Relaxed structures: amorphous Si73Zr14Ca13 oxynitride with 7% N

A learned potential made each cell by melting and quenching, and DFT then relaxed it at 0 K.

A cell of the glass, with its volume free (Ca5N4O61Si26Zr5), relaxed in r2SCAN+rVV10:
101
Lattice="11.1065 0 0 0 11.1065 0 0 0 11.1065" pbc="T T T"
Si 6.79 1.484 0.141
O 10.646 0.871 0.214
Si 9.794 4.766 0.319
N 10.332 6.407 0.372
O 7.96 0.415 0.483
O 5.327 0.715 0.505
O 3.089 9.183 0.77
Si 3.871 1.403 0.895
N 6.958 2.93 1.041
O 4.159 2.954 1.102
Ca 0.995 10.156 1.075
Si 0.782 6.461 1.164
Si 9.415 0.563 1.283
O 9.171 4.451 1.772
O 5.518 5.454 1.91
O 1.039 5.133 2.096
N 9.896 10.318 2.111
O 9.194 1.887 2.238
Si 8.25 3.191 2.178
Si 3.638 8.706 2.16
O 5.255 9.167 2.165
O 3.329 0.853 2.346
O 0.757 7.715 2.285
Zr 5.498 3.587 2.496
O 3.716 7.163 2.727
Si 5.024 6.32 3.165
O 7.337 3.665 3.439
O 2.833 9.467 3.378
O 7.501 9.639 3.487
Si 9.164 9.667 3.455
O 9.583 8.098 3.606
Si 6.105 8.915 3.556
O 5.547 1.257 3.691
Si 0.855 4.864 3.698
Si 3.91 1.343 3.779
O 6.194 7.29 3.758
Si 11.082 7.58 3.772
O 3.687 2.945 3.948
O 0.179 3.468 4.133
O 10.984 6.042 4.212
O 4.826 5.142 4.334
O 2.281 5.037 4.442
O 7.974 1.135 4.725
O 5.056 9.375 4.748
Si 3.495 9.889 4.787
O 3.312 0.394 4.924
O 0.799 8.357 4.931
O 9.631 10.294 4.885
Si 3.541 4.231 5.055
Si 6.433 1.331 5.166
Si 9.206 0.556 5.615
O 10.504 1.516 5.633
Si 10.586 3.139 5.587
Ca 7.133 4.678 5.663
O 6.101 2.76 5.773
O 9.076 3.7 5.845
O 2.895 9.246 6.138
O 5.885 0.256 6.228
Si 1.413 8.539 6.408
N 3.676 3.831 6.606
O 0.17 3.881 6.845
O 8.676 6.202 6.946
O 8.627 0.339 7.114
O 8.324 8.871 7.25
O 1.678 7.252 7.301
O 0.489 9.558 7.286
Ca 5.262 9.605 7.444
O 6.358 7.21 7.738
Ca 5.39 1.859 7.793
Zr 9.51 4.388 7.826
Si 8.015 7.373 7.791
O 7.369 4.13 7.998
Si 3.622 4.323 8.165
Si 8.344 10.254 8.172
O 3.936 5.997 8.321
O 1.705 1.586 8.738
O 9.783 2.607 8.792
O 3.96 11.076 8.82
O 2.16 4.403 8.927
O 10.802 5.843 8.884
Si 5.226 6.848 8.925
Si 0.11 9.635 8.853
O 6.948 10.244 8.963
O 4.73 3.608 9.099
Zr 1.779 6.308 9.072
O 9.75 10.264 9.071
O 8.62 7.369 9.343
O 4.582 8.262 9.263
Si 2.54 0.398 9.402
O 0.075 8.186 9.624
O 6.705 1.964 9.725
O 1.357 10.326 9.663
Zr 6.713 4.097 9.814
Zr 0.14 2.225 9.9
Si 10.091 6.96 9.879
O 5.955 5.977 10.041
O 8.689 4.685 10.237
Ca 5.306 9.704 10.7
O 2.711 0.884 11.003
O 11.044 3.799 11.068
O 1.857 6.616 11.08

A cell of the glass, with its volume free (Ca4N4O58Si25Zr5), relaxed in r2SCAN+rVV10:
96
Lattice="11.0603 0 0 0 11.0603 0 0 0 11.0603" pbc="T T T"
O 8.121 4.914 0.046
Si 2.191 3.126 0.08
Si 6.804 4.043 0.28
N 2.188 4.797 0.337
O 10.536 5.511 0.292
Ca 10.763 10.61 0.286
O 3.332 8.926 0.496
Ca 4.023 6.248 0.581
Zr 8.897 6.677 0.715
O 6.702 0.657 0.912
O 1.432 2.333 1.275
O 8.854 9.969 1.4
O 4.285 0.158 1.493
Si 3.119 10.124 1.622
O 1.691 10.877 1.61
O 6.756 3.511 1.816
O 7.06 6.793 1.754
O 6.252 9.291 1.78
N 10.453 0.793 2.288
Si 0.979 1.194 2.329
O 9.658 7.121 2.591
Si 6.541 7.967 2.695
Zr 6.026 0.21 2.828
O 4.554 4.488 2.811
O 2.972 6.569 2.795
Si 9.315 10.778 2.771
O 3.159 9.322 3
Si 5.815 3.469 3.136
O 5.289 1.972 3.317
O 7.961 0.259 3.524
O 5.157 7.604 3.466
O 1.951 4.217 3.56
Si 3.27 5.118 3.561
Si 3.583 7.913 3.579
O 1.605 1.611 3.782
Si 9.257 8.009 3.846
O 9.815 9.561 3.839
O 7.616 8.284 3.901
O 6.568 3.874 4.507
Si 1.523 3.019 4.584
O 5.448 10.361 4.56
O 0.023 3.294 5.121
O 3.714 5.445 5.091
O 2.956 7.913 5.056
O 9.564 7.457 5.361
Ca 8 10.196 5.552
O 2.528 3.13 5.836
O 7.721 5.636 5.929
O 3.998 1.076 6.029
Si 7.272 4.068 5.951
Si 3.399 6.708 6.032
Si 5.113 10.987 6.029
O 8.657 3.163 6.108
Si 10.191 3.629 6.419
Si 9.044 6.387 6.479
O 6.522 0.434 6.582
O 10.169 5.234 6.741
O 4.746 7.148 6.805
Si 3.201 2.135 6.934
O 4.493 9.804 6.959
O 2.251 6.496 7.145
O 9.198 11.047 7.204
O 6.454 3.628 7.262
O 1.924 1.392 7.627
O 10.716 2.828 7.729
Si 4.839 8.476 7.758
O 8.655 7.176 7.853
O 4.059 2.889 8.057
Ca 7.499 1.49 8.164
O 6.386 8.509 8.237
O 10.654 9.029 8.386
Si 9.949 10.517 8.481
Si 0.734 1.923 8.561
O 6.51 5.916 8.736
Si 2.689 6.733 8.698
Si 7.318 7.279 8.809
Zr 5.282 4.312 8.907
N 3.568 8.241 8.926
O 11.026 0.581 9.088
O 3.68 5.579 9.173
N 1.211 6.8 9.605
O 6.286 11.02 9.612
Si 0.263 8.261 9.679
O 1.252 2.794 9.808
O 8.963 10.527 9.791
O 3.591 10.929 9.901
Si 3.012 9.456 9.996
O 6.507 2.849 10.144
O 1.377 9.43 10.059
O 7.696 7.841 10.315
Zr 5.044 1.094 10.754
Si 0.923 5.614 10.813
O 3.705 2.598 10.925
O 10.314 8.149 10.906
O 5.472 4.879 10.969
Zr 7.399 10.007 10.976

A cell of the glass, with its volume free (Ca5N6O60Si27Zr5), relaxed in r2SCAN+rVV10:
103
Lattice="11.4276 0 0 0 11.4276 0 0 0 11.4276" pbc="T T T"
O 10.418 1.593 0.055
Si 3.481 9.673 0.085
Si 8.882 2.187 0.194
O 9.017 3.761 0.502
Si 10.942 0.107 0.595
Si 10.634 7.523 0.551
N 4.956 9.436 0.672
O 9.648 6.269 0.796
O 7.442 8.311 0.995
Ca 1.567 5.792 1.055
O 2.193 9.622 1.074
O 0.926 0.417 1.386
Ca 5.478 0.514 1.38
Si 3.609 3.945 1.43
O 8.179 1.491 1.516
N 2.012 3.311 1.483
Si 9.619 4.867 1.611
Si 6.094 8.894 1.749
O 4.581 2.71 1.756
O 9.935 11.056 1.777
O 11.196 8.137 1.942
O 11.166 4.57 2.033
Si 1.93 10.772 2.189
O 3.621 5.3 2.324
O 3.274 0.21 2.408
O 6.581 10.279 2.482
Si 9.267 0.88 2.626
O 5.696 7.726 2.802
O 8.744 5.005 2.93
O 10.376 1.986 2.988
O 1.93 7.127 3.029
Zr 0.726 3.04 3.107
Si 0.762 8.246 3.222
O 6.231 5.1 3.528
N 1.219 9.912 3.482
O 5.538 1.073 3.586
Zr 3.665 1.799 3.739
O 8.605 0.501 4.039
Si 5.942 6.66 3.995
O 2.648 3.598 4.101
O 1.426 1.036 4.193
Si 7.746 5.045 4.239
Zr 2.987 5.726 4.195
Zr 6.782 11.11 4.333
O 11.349 7.7 4.463
Si 1.142 10.98 4.85
O 11.355 3.777 4.916
O 4.575 6.639 4.889
N 7.462 6.693 4.87
O 6.914 9.24 4.921
O 8.09 3.867 5.216
Ca 9.548 2.332 5.455
O 3.891 1.346 5.647
O 1.643 5.694 5.696
Si 7.727 8.136 5.74
O 11.148 10.786 5.678
Si 10.706 7.506 5.902
O 2.339 10.562 5.885
Si 0.309 4.869 6.044
N 9.367 8.574 5.999
O 6.216 0.131 6.208
O 10.52 5.96 6.257
Si 10.448 9.706 6.727
Si 4.924 0.852 6.763
O 0.136 8.443 6.999
O 7.058 8.207 7.245
O 10.219 1.586 7.457
O 0.402 4.149 7.499
Si 2.66 10.419 7.461
O 5.41 2.18 7.62
O 2.852 3.124 7.598
O 2.977 8.816 7.741
N 4.038 11.359 7.987
O 10.154 10.292 8.181
O 1.371 10.879 8.324
Si 4.256 2.96 8.397
Si 1.517 3.544 8.458
Si 6.843 9.029 8.583
O 7.284 10.642 8.63
Zr 11.131 0.654 8.747
O 4.75 4.362 8.975
Si 3.817 8.248 9.011
O 5.275 8.91 9.005
O 0.959 2.277 9.302
O 3.813 6.67 9.276
O 2.101 4.665 9.517
Ca 0.423 8.887 9.482
Si 4.3 0.442 9.6
O 3.854 2.027 9.725
Si 3.637 5.175 9.829
O 7.691 8.323 9.762
Si 7.359 0.119 9.984
O 5.793 0.476 10.277
O 8.14 1.561 10.263
O 2.908 8.795 10.253
O 11.292 10.836 10.64
O 3.385 11.234 10.8
O 0.456 7.168 11.038
O 7.957 10.573 11.131
O 9.782 8.674 11.212
Si 8.186 8.943 11.165
Ca 2.024 1.793 11.259
O 3.795 4.811 11.388

A cell of the glass, with its volume free (Ca5N4O61Si26Zr5), relaxed in r2SCAN+rVV10:
101
Lattice="11.143 0 0 0 11.143 0 0 0 11.143" pbc="T T T"
O 0.253 6.498 0.058
O 7.748 0.534 0.173
O 7.144 6.612 0.172
O 1.992 0.499 0.351
O 7.175 3.713 0.443
Si 8.993 10.768 0.696
O 4.984 7.798 0.775
O 4.907 3.043 1.191
Si 3.444 8.067 1.178
O 8.375 9.329 1.204
Si 4.648 10.773 1.268
Zr 2.951 2.231 1.35
Si 6.17 6.921 1.425
O 0.723 9.292 1.385
N 3.341 9.707 1.461
Si 1.789 10.469 1.527
Si 6.093 4.019 1.632
O 1.18 3.109 1.76
O 5.392 5.503 1.859
O 5.976 10.148 2.008
O 9.538 0.333 2.089
O 4.217 0.849 2.244
O 2.851 7.044 2.257
Ca 0.472 7.066 2.251
Si 7.273 9.181 2.387
N 6.92 7.604 2.746
O 1.617 0.278 2.894
O 6.992 3.982 2.991
O 7.397 1.424 3.307
Si 1.275 3.67 3.284
Si 8.667 0.4 3.434
O 1.429 5.293 3.393
N 2.995 3.301 3.502
Zr 3.422 5.658 3.648
O 7.864 10.061 3.691
O 10.102 6.816 4.062
Ca 5.541 0.16 4.179
Si 7.035 2.817 4.157
O 11.087 3.279 4.174
Si 2.185 0.072 4.419
O 2.902 9.774 4.436
O 4.008 7.435 4.511
Ca 7.944 6.626 4.616
O 3.499 0.946 4.737
O 1.332 7.74 4.683
O 9.366 0.584 4.837
Si 3.874 2.554 4.804
N 5.532 2.619 4.793
O 8.43 3.174 4.959
Si 2.818 8.312 5.096
Si 10.912 7.619 5.198
O 10.216 9.054 5.341
Si 10.007 3.295 5.419
O 1.072 0.345 5.533
O 3.563 5.252 5.611
Zr 8.755 10.142 6.042
O 6.555 0.036 6.199
O 3.03 2.83 6.188
O 9.88 4.715 6.238
O 7.44 8.267 6.15
O 10.647 2.312 6.535
Si 2.807 4.337 6.69
O 1.256 4.747 6.702
O 10.926 6.979 6.703
O 2.848 8.54 6.692
Si 0.267 0.905 6.83
Si 11.027 5.428 7.164
O 10.22 11.042 7.264
Si 5.721 11.119 7.608
Si 6.992 8.667 7.677
O 5.59 9.491 7.849
O 4.204 0.541 7.936
O 8.213 9.7 8.018
O 1.261 1.081 8.123
O 3.349 4.402 8.194
Si 2.832 8.357 8.262
O 6.625 0.72 8.738
O 6.914 7.468 8.735
O 10.833 5.236 8.752
O 1.75 7.136 8.775
O 4.07 7.487 8.937
Ca 8.962 0.484 9.043
O 2.359 9.708 9.051
Zr 2.757 0.576 9.296
O 7.659 5.078 9.32
O 5.307 3.294 9.601
Si 3.813 3.846 9.632
O 8.234 2.535 9.651
Si 7.717 6.623 9.804
Si 2.967 6.657 9.852
O 9.3 7.033 9.864
Si 10.381 5.8 10.215
O 2.938 2.602 10.287
Si 8.238 3.956 10.336
Ca 0.3 8.713 10.348
Zr 6.337 1.729 10.419
O 3.428 5.234 10.479
O 10.051 10.534 10.669
O 4.813 0.299 10.916
O 9.616 4.549 10.94
O 2.553 7.685 11.029

A cell of the glass, with its volume free (Ca4N4O60Si26Zr5), relaxed in r2SCAN+rVV10:
99
Lattice="11.1052 0 0 0 11.1052 0 0 0 11.1052" pbc="T T T"
Si 10.194 1.742 0.046
O 6.874 2.922 0.148
N 11.099 0.364 0.214
Zr 1.472 7.398 0.408
Zr 6.19 9.103 0.906
O 4.48 10.062 0.871
Si 2.968 10.604 0.862
O 7.681 7.54 1.202
O 1.93 9.371 1.247
O 10.423 4.842 1.319
Zr 4.051 5.679 1.435
O 9.767 2.196 1.546
Si 6.365 2.76 1.61
O 2.227 6.123 1.748
O 11.036 7.396 1.774
O 2.74 0.801 1.858
O 5.116 1.749 1.975
O 5.03 7.463 2.048
Ca 11.067 10.003 2.194
O 5.929 4.263 2.261
Si 10.613 5.952 2.476
Si 3.663 1.863 2.714
O 7.443 2.223 2.715
Si 8.144 7.356 2.73
O 6.769 9.889 2.685
Si 8.94 1.744 2.822
O 9.083 0.11 2.951
N 3.495 3.556 3.014
O 9.065 6.092 3.1
O 9.065 8.698 3.066
Si 8.143 9.981 3.502
Si 4.985 4.1 3.621
Si 5.295 7.232 3.641
O 0.266 5.347 3.711
O 4.64 5.718 3.833
O 6.9 7.26 3.832
O 0.669 0.826 4.059
O 9.565 2.335 4.2
O 3.371 1.254 4.259
O 2.393 9.907 4.269
Ca 1.935 4.433 4.618
O 4.381 8.17 4.561
Si 2.121 0.341 4.714
O 5.77 3.329 4.762
Si 10.845 1.805 5.07
O 8.137 9.902 5.088
Si 3.002 8.72 5.216
Ca 9.665 4.744 5.315
O 1.787 7.676 5.377
O 0.455 3.11 5.577
O 7.274 1.374 5.858
Si 6.563 2.812 6.111
O 1.776 0.362 6.302
O 10.339 0.824 6.314
O 10.99 6.009 6.371
O 2.539 5.651 6.594
Si 1.244 6.72 6.615
O 5.199 5.328 6.66
O 3.395 9.269 6.674
Zr 7.619 10.756 6.748
N 7.601 3.976 6.757
O 5.968 9.749 7.142
Si 0.423 0.062 7.172
O 5.339 2.449 7.155
O 0.003 9.606 7.277
Si 6.653 5.185 7.484
Si 3.847 5.511 7.535
Si 4.464 9.857 7.723
N 7.439 6.566 7.942
O 4.159 0.312 7.989
O 1.238 7.499 8.043
Si 5.175 1.462 8.415
O 4.165 6.816 8.404
O 3.535 4.291 8.536
Si 0.084 8.541 8.525
O 8.668 10.511 8.454
O 0.672 0.574 8.673
O 6.711 0.915 8.775
O 6.089 4.497 8.999
O 9.802 7.975 9.059
O 4.254 9.188 9.179
Ca 8.067 3.39 9.463
Si 4.685 3.883 9.617
Zr 8.099 7.078 9.623
Si 7.909 0.138 9.677
O 4.649 2.269 9.694
Si 4.5 7.683 9.701
O 0.793 9.258 9.844
Si 0.978 10.926 10.1
O 8.849 1.353 10.226
O 9.067 5.326 10.177
O 6.01 7.66 10.324
O 10.561 3.215 10.418
O 0.58 5.897 10.444
O 2.548 11.094 10.472
Si 10.503 4.846 10.819
O 7.353 10.247 10.798
O 3.499 7.215 10.904
O 4.328 4.506 11.035

A cell of the glass, with its volume free (Ca5N4O59Si25Zr5), relaxed in r2SCAN+rVV10:
98
Lattice="10.9013 0 0 0 10.9013 0 0 0 10.9013" pbc="T T T"
O 9.608 0.28 0.003
O 6.745 4.181 0.15
Si 7.41 8.418 0.161
Si 2.048 0.441 0.281
Ca 4.155 7.874 0.304
O 7.479 6.842 0.432
Si 5.434 4.932 0.727
O 4.13 3.881 0.823
O 3.093 1.38 1.053
O 1.063 10.498 1.224
Si 2.719 4.554 1.335
O 9.426 4.597 1.411
Si 9.411 0.65 1.594
O 7.65 9.115 1.639
O 7.812 0.96 1.675
O 5.579 1.755 1.72
O 10.004 2.102 1.944
O 3.176 6.031 1.913
Si 4.112 1.336 2.301
O 9.834 7.645 2.289
O 1.977 3.691 2.446
N 5.65 5.476 2.413
Si 9.312 3.489 2.54
O 4.29 8.071 2.57
Si 6.874 1.797 2.75
Si 8.854 8.912 2.676
N 9.846 10.315 2.678
O 4.102 10.654 2.69
Si 0.678 10.181 2.789
N 7.588 3.34 2.934
Si 4.319 6.444 3.01
O 0.946 5.927 3.224
O 1.097 8.641 3.169
Si 0.186 7.295 3.315
Si 6.85 4.815 3.478
O 1.488 0.369 3.61
O 3.999 2.314 3.581
Si 4.282 9.339 3.598
O 8.091 5.865 3.651
O 10.109 3.722 3.933
O 6.591 1.07 4.128
Zr 1.068 4.135 4.233
O 8.26 8.511 4.174
O 5.738 9.311 4.272
Si 8.635 6.976 4.643
N 4.101 6.441 4.66
O 10.259 7.165 4.757
O 3.248 9.345 4.884
O 6.224 4.743 4.994
O 1.987 2.342 5.243
Si 3.611 2.395 5.168
Zr 1.818 0.086 5.615
Si 4.795 5.245 5.624
Zr 5.924 10.73 5.597
O 0.189 10.122 5.684
O 4.025 3.817 5.811
O 4.248 1.065 5.856
O 1.092 5.052 6.028
O 8.172 6.767 6.186
O 1.814 7.543 6.465
Zr 3.78 7.889 6.454
Ca 9.556 9.016 6.511
O 7.737 10.608 6.472
O 5.109 9.375 6.946
Si 0.984 6.29 7.025
O 9.392 4.449 7.13
O 4.653 6.025 7.072
O 8.745 1.981 7.391
Si 8.951 5.976 7.429
O 10.373 6.844 7.426
O 1.825 0.629 7.582
Si 8.101 0.569 7.795
Si 9.609 3.159 8.117
O 0.267 2.754 8.188
O 3.065 8.641 8.437
O 9.335 10.549 8.382
O 1.628 5.857 8.51
Si 1.634 1.913 8.565
O 2.96 2.779 8.655
O 8.085 6.097 8.735
O 6.833 0.721 8.783
Ca 3.751 4.74 8.884
Ca 4.923 10.258 8.959
O 0.403 9.423 9.458
O 8.932 3.435 9.57
Si 1.948 8.94 9.556
Si 9.804 9.973 9.824
O 1.28 1.27 10.066
Si 1.123 6.11 10.072
O 10.466 6.13 10.231
O 8.763 8.809 10.191
O 2.855 10.062 10.434
Ca 7.295 2.11 10.538
O 4.862 5.971 10.526
O 1.868 7.559 10.476
O 6.016 8.977 10.467
Zr 8.606 5.346 10.614
O 1.907 4.931 10.865
